Relaxed structures: Fdd2 Sr3As4(110) on C2/m Ga2O3(100)

1 cell of Sr3As4(110) on 4 of Ga2O3(100), with [001] along [001]; the film is strained by +4.5% and −2.9% in the plane and −0.2% along its normal. The learned potential PET-MAD placed the film on the substrate, for up to three pairs of terminations. DFT then relaxed up to 6 Å on each side of the interface, with the rest of the substrate held and the rest of the film rigid, and the same atoms of each slab alone.

The interface (32 As, 64 Ga, 96 O and 24 Sr atoms), relaxed in r2SCAN+rVV10:
216
Lattice="0 5.807 0 -12.1587 0 0 0 0 60.48" pbc="T T F"
O -10.641 1.219 7.348
O -7.601 1.219 7.348
O -4.562 1.219 7.348
O -1.522 1.219 7.348
O -10.639 4.522 7.367
O -7.599 4.522 7.367
O -4.56 4.522 7.367
O -1.52 4.522 7.367
Ga -9.121 5.777 7.625
Ga -6.081 5.777 7.625
Ga -3.042 5.777 7.625
Ga -0.002 5.777 7.625
Ga -10.639 2.866 8.226
Ga -7.6 2.866 8.226
Ga -4.56 2.866 8.226
Ga -1.52 2.866 8.226
O -9.12 2.854 9.288
O -6.08 2.854 9.288
O -3.04 2.854 9.288
O 0 2.854 9.288
O -9.119 5.8 9.516
O -6.079 5.8 9.516
O -3.04 5.8 9.516
O 0 5.8 9.516
Ga -10.639 5.769 10.531
Ga -7.599 5.769 10.531
Ga -4.559 5.769 10.531
Ga -1.52 5.769 10.531
Ga -9.121 2.958 11.237
Ga -6.081 2.958 11.237
Ga -3.042 2.958 11.237
Ga -0.002 2.958 11.237
O -10.64 1.573 11.441
O -7.6 1.573 11.441
O -4.561 1.573 11.441
O -1.521 1.573 11.441
O -10.641 4.153 11.372
O -7.601 4.153 11.372
O -4.561 4.153 11.372
O -1.522 4.153 11.372
O -9.119 0.141 13.348
O -6.079 0.141 13.348
O -3.04 0.141 13.348
O 0 0.141 13.348
O -9.119 2.749 13.26
O -6.079 2.749 13.26
O -3.04 2.749 13.26
O 0 2.749 13.26
Ga -10.639 1.353 13.428
Ga -7.599 1.353 13.428
Ga -4.559 1.353 13.428
Ga -1.52 1.353 13.428
Ga -9.119 4.341 14.236
Ga -6.079 4.341 14.236
Ga -3.04 4.341 14.236
Ga 0 4.341 14.236
O -10.639 4.299 15.275
O -7.599 4.299 15.275
O -4.559 4.299 15.275
O -1.52 4.299 15.275
O -10.639 1.485 15.358
O -7.599 1.485 15.358
O -4.559 1.485 15.358
O -1.52 1.485 15.358
Ga -9.119 1.442 16.397
Ga -6.079 1.442 16.397
Ga -3.04 1.442 16.397
Ga 0 1.442 16.397
Ga -10.639 4.431 17.205
Ga -7.599 4.431 17.205
Ga -4.559 4.431 17.205
Ga -1.52 4.431 17.205
O -9.119 5.643 17.285
O -6.079 5.643 17.285
O -3.04 5.643 17.285
O 0 5.643 17.285
O -9.119 3.035 17.373
O -6.079 3.035 17.373
O -3.04 3.035 17.373
O 0 3.035 17.373
O -10.639 4.206 19.202
O -7.599 4.206 19.202
O -4.559 4.206 19.202
O -1.52 4.206 19.202
O -10.639 1.599 19.29
O -7.599 1.599 19.29
O -4.559 1.599 19.29
O -1.52 1.599 19.29
Ga -9.119 2.811 19.369
Ga -6.079 2.811 19.369
Ga -3.04 2.811 19.369
Ga 0 2.811 19.369
Ga -10.639 5.799 20.177
Ga -7.599 5.799 20.177
Ga -4.559 5.799 20.177
Ga -1.52 5.799 20.177
O -9.119 5.756 21.216
O -6.079 5.756 21.216
O -3.04 5.756 21.216
O 0 5.756 21.216
O -9.119 2.943 21.3
O -6.079 2.943 21.3
O -3.04 2.943 21.3
O 0 2.943 21.3
Ga -10.639 2.9 22.339
Ga -7.599 2.9 22.339
Ga -4.559 2.9 22.339
Ga -1.52 2.9 22.339
Ga -9.119 0.081 23.146
Ga -6.079 0.081 23.146
Ga -3.04 0.081 23.146
Ga 0 0.081 23.146
O -10.639 1.293 23.226
O -7.599 1.293 23.226
O -4.559 1.293 23.226
O -1.52 1.293 23.226
O -10.639 4.492 23.314
O -7.599 4.492 23.314
O -4.559 4.492 23.314
O -1.52 4.492 23.314
O -12.154 5.671 25.139
O -9.13 5.651 25.122
O -6.077 5.661 25.135
O -12.157 3.039 25.211
O -9.134 3.072 25.177
O -6.081 3.051 25.2
O -3.049 5.677 25.173
O -3.042 3.052 25.288
Ga -10.656 4.265 25.302
Ga -7.603 4.258 25.302
Ga -4.568 4.26 25.299
Ga -1.508 4.257 25.297
Ga -9.153 1.46 26.011
Ga -6.039 1.45 26.087
Ga -0.04 1.451 26.139
Ga -3.028 1.447 26.211
O -7.624 1.434 27.021
O -10.626 1.429 27.11
O -4.583 1.44 27.218
O -1.506 1.422 27.23
O -10.633 4.37 27.244
O -7.635 4.367 27.233
O -4.635 4.363 27.224
O -1.452 4.397 27.201
Ga -3.038 4.358 28.109
Ga -6.123 4.327 28.308
Ga -12.139 4.37 28.31
Ga -9.137 4.362 28.285
Ga -7.605 1.371 28.874
Ga -10.67 1.453 29.009
O -2.995 2.836 29.148
O -6.175 0.14 29.195
O -2.999 0.053 29.192
Ga -4.569 1.435 29.186
O -12.119 2.749 29.216
O -12.096 0.144 29.298
O -9.117 0.168 29.268
Ga -1.517 1.453 29.289
O -9.107 2.732 29.272
O -6.279 2.748 29.28
Sr -2.381 4.296 31.246
As -4.329 1.396 31.597
Sr -8.24 3.329 31.575
As -1.874 1.451 31.977
As -11.203 3.063 32.315
As -5.19 3.669 32.413
Sr -11.106 0.141 33.234
As -8.248 1.038 33.968
Sr -5.285 1.002 34.207
As -9.908 2.891 34.431
As -3.808 4.096 34.356
Sr -1.053 2.617 34.992
Sr -7.117 3.914 35.285
As -0.176 5.5 36.208
As -4.035 2.623 36.342
Sr -9.466 1.088 37.062
Sr -3.309 5.492 37.136
As -0.548 1.282 38.043
As -8.476 4.024 38.04
As -6.578 5.638 37.985
Sr -5.743 2.716 38.993
Sr -11.82 4.161 38.992
As -10.97 1.294 39.948
As -3.037 4.067 39.959
As -4.952 5.645 40.009
Sr -2.034 1.122 40.928
Sr -8.192 5.487 40.854
As -11.342 5.505 41.782
As -7.366 2.597 41.915
Sr -10.499 2.588 42.843
Sr -4.498 3.992 42.77
As -3.508 1.121 43.748
As -1.61 2.734 43.693
As -7.739 4.186 43.75
Sr -6.851 1.257 44.7
Sr -0.775 5.619 44.701
As -10.228 1.163 45.667
As -12.142 2.741 45.717
As -6.002 4.197 45.656
Sr -3.224 2.584 46.561
Sr -9.225 4.026 46.636
As -6.374 2.602 47.49
As -2.398 5.5 47.623
Sr -11.738 1.098 48.455
Sr -5.523 5.483 48.563
As -2.771 1.331 49.421
As -8.801 5.66 49.443
As -10.659 3.975 49.577
Sr -7.839 2.727 50.278
Sr -1.935 4.227 50.401
As -1.081 1.458 51.348
As -5.335 4.14 51.453
As -7.379 5.6 51.576
Sr -10.684 5.585 52.122
Sr -4.209 1.119 52.278
As -1.452 5.65 53.114

The strained slab of Fdd2 Sr3As4(110) alone (32 As and 24 Sr atoms), relaxed in r2SCAN+rVV10:
56
Lattice="0 5.807 0 -12.1587 0 0 0 0 35.84" pbc="T T F"
As -5.163 2.723 6.673
Sr -2.41 4.012 7.486
Sr -8.06 2.676 7.634
As -11.41 2.676 8.182
As -1.284 1.231 8.302
As -5.51 4.367 8.395
Sr -4.643 1.333 9.385
Sr -10.923 5.625 9.467
As -8.118 1.056 10.167
As -9.967 2.749 10.316
As -3.858 4.211 10.362
Sr -1.099 2.576 11.188
Sr -7.003 3.982 11.304
As -4.17 2.58 12.214
As -0.239 5.496 12.262
Sr -9.53 1.084 13.116
Sr -3.373 5.488 13.19
As -6.642 5.634 14.039
As -0.612 1.278 14.097
As -8.54 4.02 14.094
Sr -5.807 2.712 15.047
Sr -11.883 4.157 15.046
As -11.034 1.29 16.002
As -3.101 4.063 16.013
As -5.016 5.641 16.063
Sr -8.255 5.484 16.908
Sr -2.098 1.118 16.982
As -11.406 5.501 17.836
As -7.43 2.593 17.969
Sr -4.562 3.988 18.824
Sr -10.563 2.584 18.897
As -1.674 2.73 19.747
As -3.572 1.117 19.802
As -7.802 4.181 19.804
Sr -6.915 1.253 20.754
Sr -0.839 5.615 20.755
As -10.291 1.159 21.721
As -6.066 4.193 21.71
As -0.047 2.737 21.77
Sr -3.287 2.58 22.615
Sr -9.288 4.022 22.69
As -6.437 2.598 23.544
As -2.461 5.496 23.677
Sr -11.802 1.094 24.509
Sr -5.587 5.479 24.617
As -2.834 1.327 25.475
As -8.864 5.656 25.497
As -10.723 3.971 25.631
Sr -7.903 2.723 26.332
Sr -1.998 4.223 26.455
As -1.145 1.454 27.402
As -5.399 4.136 27.507
As -7.442 5.596 27.63
Sr -10.748 5.58 28.176
Sr -4.273 1.115 28.332
As -1.516 5.646 29.168
